Relaxed structures: amorphous Ti55La45 oxide

A learned potential made each cell by melting and quenching, and DFT then relaxed it at 0 K.

A cell of the glass, with its volume free (La16O64Ti20), relaxed in r2SCAN+rVV10:
100
Lattice="11.0238 0 0 0 11.0238 0 0 0 11.0238" pbc="T T T"
O 10.944 5.112 0.032
Ti 9.974 0.82 0.084
O 8.156 6.496 0.147
O 5.436 2.154 0.197
O 0.831 1.162 0.334
O 5.748 5.118 0.61
O 5.503 7.854 0.641
Ti 9.373 4.27 0.702
O 1.54 7.962 0.664
O 2.862 5.704 0.838
Ti 10.772 8.694 0.761
O 3.762 10.994 0.859
O 2.713 2.647 0.97
O 10.257 2.746 1.003
O 7.708 2.981 1.471
O 8.983 8.778 1.638
O 9.287 0.485 1.685
Ti 1.006 2.699 1.748
Ti 1.38 6.257 1.762
Ti 8.627 6.983 1.839
O 0.435 9.865 1.937
O 10.631 7.101 1.958
O 6.456 0.31 2.08
La 4.56 2.002 2.367
O 9.089 5.133 2.367
La 4.6 6.434 2.383
O 0.949 4.487 2.463
La 2.689 9.514 2.504
Ti 7.827 1.358 2.604
O 7.12 6.837 2.944
O 2.332 7.042 3.145
O 1.056 1.96 3.343
O 4.778 4.272 3.362
O 5.196 8.746 3.623
O 3.752 0.239 3.667
O 6.49 2.157 3.808
La 7.316 4.428 3.783
La 10.079 9.705 3.842
O 9.059 2.676 4.016
O 8.198 0.161 4.129
O 1.518 9.669 4.505
La 10.866 4.17 4.584
Ti 6.424 7.833 4.579
La 5.81 10.952 4.701
O 8.238 8.26 4.913
O 5.608 6.31 4.958
Ti 4.417 4.103 5.164
O 10.658 7.751 5.169
La 2.066 0.779 5.335
Ti 8.868 1.439 5.427
O 3.931 2.405 5.359
O 8.705 5.487 5.562
O 10.216 0.323 5.835
O 3.208 5.346 5.801
La 1.874 7.674 5.769
Ti 9.254 7.207 6.061
O 1.284 3.028 6.241
O 5.935 4.058 6.234
O 0.732 5.589 6.186
O 6.095 8.869 6.33
O 7.403 1.233 6.523
O 9.678 2.853 6.645
O 4.111 10.888 6.594
Ti 1.886 4.551 7.216
O 3.669 8.061 7.269
La 5.082 6.199 7.374
La 4.947 1.967 7.642
O 8.947 8.343 7.567
Ti 4.896 9.585 7.603
O 1.378 0.848 7.66
Ti 0.101 2.263 7.7
La 8.059 4.195 7.772
O 0.939 9.049 7.867
O 3.575 4.124 7.957
O 9.629 5.902 8.183
La 8.303 10.632 8.164
O 6.055 10.941 8.466
O 0.547 3.781 8.595
O 1.69 6.043 8.642
O 7.086 6.389 8.781
Ti 0.679 10.521 8.764
O 10.219 1.08 8.866
O 6.266 3.308 9.063
Ti 8.652 7.483 9.22
Ti 0.015 5.756 9.347
O 4.628 9.153 9.39
O 3.402 1.787 9.463
O 4.567 6.281 9.599
La 2.72 7.972 9.637
O 7.753 8.93 9.809
O 2.069 10.345 9.898
O 10.434 7.476 10
O 8.542 3.885 10.137
La 3.875 4.082 10.346
O 7.993 1.03 10.368
O 10.384 10.14 10.391
Ti 6.145 6.529 10.601
Ti 7.079 2.623 10.676
Ti 2.641 0.903 10.793
La 6.022 10.233 10.956

A cell of the glass, with its volume free (La16O64Ti20), relaxed in r2SCAN+rVV10:
100
Lattice="11.0989 0 0 0 11.0989 0 0 0 11.0989" pbc="T T T"
Ti 1.886 1.994 0.296
O 7.537 2.736 0.266
La 2.11 8.564 0.354
O 3.079 6.175 0.538
O 8.692 10.65 0.631
O 9.02 7.752 0.747
O 5.544 0.286 0.859
Ti 6.94 10.253 1.157
O 9.483 5.096 1.255
La 5.442 2.538 1.638
La 0.57 5.265 1.627
Ti 10.087 8.995 1.558
La 9.137 1.818 1.798
O 10.938 10.88 1.798
O 2.008 1.932 1.985
O 3.601 4.143 1.984
O 0.46 8.067 2.069
O 6.698 8.737 2.211
Ti 3.804 5.97 2.339
O 5.485 6.515 2.294
La 7.855 6.452 2.473
O 7.168 0.813 2.599
O 3.377 7.928 2.669
O 6.759 4.155 3.057
Ti 5.16 8.368 3.223
O 9.24 8.88 3.296
O 2.153 10.432 3.398
Ti 0.48 0.089 3.517
O 4.997 10.201 3.503
O 4.589 1.659 3.69
O 9.269 3.33 3.736
O 0.03 6.116 3.817
O 0.545 1.819 3.939
O 9.538 0.578 4.023
O 3.029 5.676 4.031
La 2.598 3.059 4.149
Ti 6.234 0.684 4.217
La 1.505 8.016 4.336
Ti 3.586 10.822 4.577
Ti 7.475 3.945 4.658
O 8.396 5.678 4.708
Ti 9.101 10.03 4.705
O 5.589 7.66 4.813
O 7.316 10.294 4.923
O 0.048 10.009 5.001
O 7.103 2.08 5.071
Ti 10.175 2.455 5.087
Ti 10.239 5.238 5.1
O 0.371 3.799 5.277
O 3.358 9.317 5.537
O 2.544 1.012 5.623
O 5.115 0.351 5.799
O 6.279 4.56 5.978
La 4.301 5.943 6.063
O 9.111 3.625 6.31
O 3.228 3.833 6.401
O 2.027 7.226 6.546
O 10.374 1.249 6.579
O 10.284 6.25 6.559
La 5.924 9.408 6.706
O 9.268 9.633 6.716
Ti 10.74 10.648 7.066
La 6.113 2.151 7.216
Ti 2.663 0.555 7.374
O 1.369 10.13 7.369
La 8.095 5.802 7.486
Ti 2.791 8.592 7.587
O 4.392 7.632 7.727
Ti 2.636 3.369 8.026
O 3.793 10.239 7.963
O 3.954 1.819 8.092
O 0.93 4.108 8.133
O 6.994 7.791 8.19
O 6.63 0.075 8.294
O 1.526 1.694 8.293
La 0.625 6.364 8.43
La 10.366 2.646 8.609
O 6.764 3.967 8.645
O 10.317 0.005 8.936
O 3.429 4.712 9.068
O 9.499 7.165 9.067
O 2.009 8.084 9.112
La 8.522 9.329 9.343
O 9.157 4.573 9.569
La 4.776 0.023 9.905
La 5.409 7.305 10.034
Ti 7.188 4.219 10.366
O 6.647 9.367 10.633
O 1.804 0.067 10.748
Ti 9.414 6.172 10.676
O 4.12 8.992 10.68
Ti 0.006 11.065 10.692
O 7.4 6.051 10.812
O 0.184 6.336 10.811
O 3.682 2.356 10.888
Ti 3.488 4.363 10.903
O 10.869 9.264 10.855
O 10.885 1.822 11.014
O 5.374 4.457 11.008
O 1.633 3.837 11.068

A cell of the glass, with its volume free (La16O64Ti20), relaxed in r2SCAN+rVV10:
100
Lattice="11.0131 0 0 0 11.0131 0 0 0 11.0131" pbc="T T T"
La 6.884 4.649 0.157
O 3.86 8.307 0.281
La 9.438 9.997 0.25
O 10.592 1.257 0.431
La 0.293 5.071 0.6
O 9.984 7.404 0.573
O 6.979 2.456 0.865
O 7.267 10.903 0.882
O 2.35 0.626 1.374
La 6.049 8.82 1.371
O 1.782 3.241 1.486
La 1.755 8.675 1.536
O 4.886 4.83 1.556
O 9.1 4.895 1.56
O 7.041 6.645 1.598
Ti 3.627 3.638 1.931
Ti 8.833 6.915 1.916
O 1.328 6.469 2.057
O 10.794 10.036 2.19
O 4.505 2.091 2.252
O 8.49 8.746 2.34
La 0.233 1.438 2.824
O 4.93 10.295 2.781
Ti 3.504 0.581 2.88
O 9.095 2.262 2.904
La 6.862 1.362 2.951
O 3.748 7.45 3.1
Ti 9.125 4.051 3.24
O 2.626 9.908 3.376
O 7.232 3.907 3.641
O 3.38 4.341 3.647
O 9.405 6.376 3.637
O 0 3.882 3.671
La 5.458 5.729 3.741
Ti 9.868 9.19 3.709
O 2.317 1.286 4.13
O 5.977 8.13 4.107
Ti 4.17 8.918 4.083
La 1.701 6.136 4.226
O 0.331 8.313 4.196
O 4.951 1.194 4.578
O 7.156 10.546 4.677
O 10.1 10.678 4.66
O 9.159 4.338 5.238
O 2.737 8.35 5.28
O 8.625 8.386 5.281
La 1.374 10.255 5.443
O 7.113 5.987 5.528
Ti 8.793 6.498 5.462
Ti 6.806 8.991 5.544
La 3.522 2.846 5.6
Ti 10.879 3.451 5.647
O 0.048 1.721 5.676
Ti 7.341 3.67 5.662
O 5.537 3.966 5.698
O 7.429 1.838 5.792
O 4.914 9.717 5.829
O 1.524 4.197 5.917
Ti 5.946 0.588 5.994
O 3.966 6.199 6.042
Ti 3.057 7.529 6.871
La 9.214 0.226 7.005
O 9.492 6.416 7.143
O 1.496 6.732 7.146
O 6.966 10.474 7.207
O 4.759 1.185 7.34
O 6.567 7.933 7.329
O 7.664 4.15 7.412
O 0.072 9.858 7.365
O 10.402 3.703 7.5
La 5.63 5.445 7.68
O 2.551 9.663 7.737
O 3.739 3.573 7.978
La 1.584 4.511 8.311
Ti 9.178 4.8 8.445
O 4.045 7.509 8.475
La 4.9 9.859 8.458
O 10.918 1.012 8.602
La 10.99 7.739 8.679
Ti 1.272 10.654 8.768
Ti 7.561 7.886 8.86
O 9.02 8.946 9.012
Ti 4.522 2.225 9.076
O 10.654 5.573 9.343
O 7.767 6.08 9.258
O 2.514 0.919 9.412
O 6.106 2.912 9.403
O 8.506 0.92 9.641
Ti 10.124 2.066 9.908
O 9.043 3.618 9.924
O 5.276 0.575 9.991
O 5.036 5.632 10
O 6.465 8.659 10.036
O 0.82 3.078 10.066
O 2.08 6.201 10.153
Ti 3.76 6.859 10.196
O 0.796 9.587 10.154
Ti 6.915 1.232 10.575
O 3.63 2.867 10.739
Ti 2.101 1.964 10.986

A cell of the glass, with its volume free (La16O62Ti19), relaxed in r2SCAN+rVV10:
97
Lattice="10.9349 0 0 0 10.9349 0 0 0 10.9349" pbc="T T T"
Ti 5.055 10.59 0.025
O 10.575 9.336 0.089
Ti 6.793 5.031 0.243
La 10.916 3.45 0.422
La 3.83 3.076 0.543
La 8.258 0.779 0.556
O 6.346 6.728 0.551
O 2.723 7.822 0.693
O 8.547 4.99 1.032
O 5.702 1.313 1.099
O 2.236 5.025 1.195
La 1.474 10.073 1.502
O 5.896 4.158 1.55
La 9.655 7.439 1.568
O 10.332 0.374 1.762
O 2.824 1.156 1.766
O 4.525 10.11 1.762
La 4.849 7.834 2.017
O 9.082 2.58 2.053
O 0.861 2.812 2.645
Ti 5.485 0.707 2.803
O 0.828 8.026 2.761
O 7.073 10.639 2.75
Ti 8.874 4.318 2.851
O 10.194 5.604 3.124
Ti 10.376 1.496 3.163
O 3.587 3.402 3.216
O 4.679 5.928 3.333
Ti 2.446 1.711 3.377
Ti 5.39 4.183 3.384
O 8.537 8.187 3.424
O 6.141 2.274 3.508
La 1.684 4.959 3.511
O 7.439 4.766 3.709
O 1.063 0.496 3.851
O 3.119 9.264 4.142
O 4.01 0.942 4.196
Ti 7.419 9.495 4.199
Ti 1.736 8.225 4.334
O 5.905 8.501 4.32
O 9.364 0.707 4.464
O 9.732 3.266 4.482
O 2.511 6.702 4.938
O 1.527 3.111 5.175
O 5.446 4.242 5.197
La 9.388 6.952 5.33
La 7.551 2.195 5.377
O 6.76 10.846 5.407
La 5.056 6.542 5.636
O 0.546 8.459 5.729
O 8.651 9.204 5.821
Ti 10.828 3.524 5.934
O 0.172 5.307 5.962
La 3.741 2.848 6.147
La 4.351 10.26 6.107
La 10.913 10.806 6.074
O 7.437 6.299 6.349
O 2.57 0.698 6.73
O 3.425 5.162 6.926
O 8.592 3.771 7.013
O 5.526 1.37 7.142
Ti 7.723 10.185 7.095
O 8.61 0.925 7.257
O 10.876 2.223 7.297
La 1.627 6.746 7.318
O 6.155 9.384 7.538
O 5.896 3.829 7.572
Ti 7.292 4.977 7.582
O 3.243 8.573 7.767
O 5.533 6.282 8.113
O 10.185 6.907 8.067
O 0.316 10.093 8.317
Ti 9.218 2.362 8.527
O 3.744 3.041 8.514
Ti 4.356 4.938 8.55
O 8.663 9.41 8.553
Ti 5.635 2.22 8.713
La 1.769 1.154 8.847
O 9.967 4.068 9.217
O 7.758 5.488 9.314
Ti 10.36 8.858 9.299
O 7.458 2.208 9.355
La 6.789 8.011 9.359
O 2.992 5.799 9.53
Ti 9.661 5.915 9.483
O 1.285 7.781 9.495
Ti 2.97 8.716 9.578
O 4.627 1.058 9.79
O 10.007 1.558 9.937
O 5.453 4.174 10.046
O 8.992 7.475 10.296
O 4.708 8.779 10.277
O 2.569 10.319 10.269
O 1.811 2.635 10.523
O 6.781 10.106 10.755
O 0.066 5.893 10.887
Ti 1.92 6.348 10.919

A cell of the glass, with its volume free (La16O64Ti20), relaxed in r2SCAN+rVV10:
100
Lattice="11.0601 0 0 0 11.0601 0 0 0 11.0601" pbc="T T T"
La 8.008 2.394 0.041
Ti 0.087 2.461 0.377
O 10.27 8.7 0.392
La 1.482 9.451 0.51
O 4.406 4.897 0.624
O 8.512 6.807 0.623
O 4.93 10.087 0.644
Ti 2.544 3.972 0.693
O 3.816 2.598 0.776
O 10.668 0.644 0.872
O 10 3.777 0.951
O 6.873 4.25 1.099
O 7.813 9.43 1.389
Ti 6.568 10.703 1.43
O 1.334 2.677 1.741
Ti 5.271 3.519 1.697
O 5.978 1.798 1.81
Ti 9.364 8.166 1.889
La 3.829 6.702 2.029
O 2.349 0.106 2.079
O 8.166 0.92 2.302
O 10.536 6.767 2.26
O 2.399 4.796 2.392
O 2.141 8.221 2.431
Ti 9.852 0.254 2.494
La 8.622 5.229 2.544
O 10.156 9.595 3.042
Ti 1.602 1.333 3.141
O 8.018 7.423 3.205
O 5.21 8.117 3.253
O 5.974 10.804 3.319
O 10.687 1.549 3.435
O 4.955 4.248 3.371
La 3.549 9.806 3.693
Ti 6.791 1.273 3.769
O 2.857 2.28 4.133
O 7.637 3.413 4.058
La 0.813 6.821 4.225
Ti 2.832 4.329 4.292
Ti 6.63 7.71 4.285
O 1.343 0.054 4.545
O 3.177 6.139 4.492
O 9.812 5.484 4.624
O 5.609 2.173 4.942
Ti 6.155 4.001 4.909
O 6.428 5.974 4.931
O 7.962 0.681 5.046
O 1.199 4.382 5.055
La 10.143 3.202 5.208
O 2.016 8.73 5.22
O 3.996 0.14 5.481
Ti 0.618 9.807 5.648
O 7.573 8.484 5.685
Ti 3.785 1.857 5.886
O 3.761 3.929 5.935
O 5.026 8.607 6.122
O 10.652 8.21 6.233
O 10.288 0.147 6.44
La 8.829 6.524 6.544
Ti 8.548 0.271 6.718
La 4.361 6.301 6.684
O 6.196 4.109 6.839
O 8.907 4.243 6.869
O 2.525 1.666 7.194
Ti 6.475 8.775 7.232
O 11.004 2.716 7.324
O 1.226 9.874 7.397
La 3.534 10.097 7.463
O 5.051 1.463 7.581
O 2.087 6.304 7.611
O 8.087 1.78 7.72
O 7.912 9.963 7.723
Ti 6.394 2.594 7.853
La 1.89 4.012 7.881
O 6.68 7.13 7.89
Ti 11.005 8.532 8.254
Ti 9.641 3.644 8.435
La 0.587 0.823 8.565
O 3.878 7.978 8.605
O 10.893 4.898 8.714
O 9.544 7.478 8.703
O 5.575 9.789 8.816
O 4.057 5.356 8.922
O 10.362 9.975 9.12
Ti 2.731 6.695 9.362
O 1.047 7.813 9.549
O 6.07 2.891 9.622
O 8.364 4.374 9.605
O 2.722 10.763 9.73
O 10.022 2.173 9.808
La 6.273 5.453 10.027
La 8.259 9.146 10.068
Ti 4.761 8.768 10.236
La 4.533 1.032 10.312
O 1.534 2.826 10.274
La 10.501 6.147 10.642
O 1.927 5.427 10.692
O 6.081 7.722 10.664
O 7.045 0.286 10.798
O 3.292 7.848 10.996
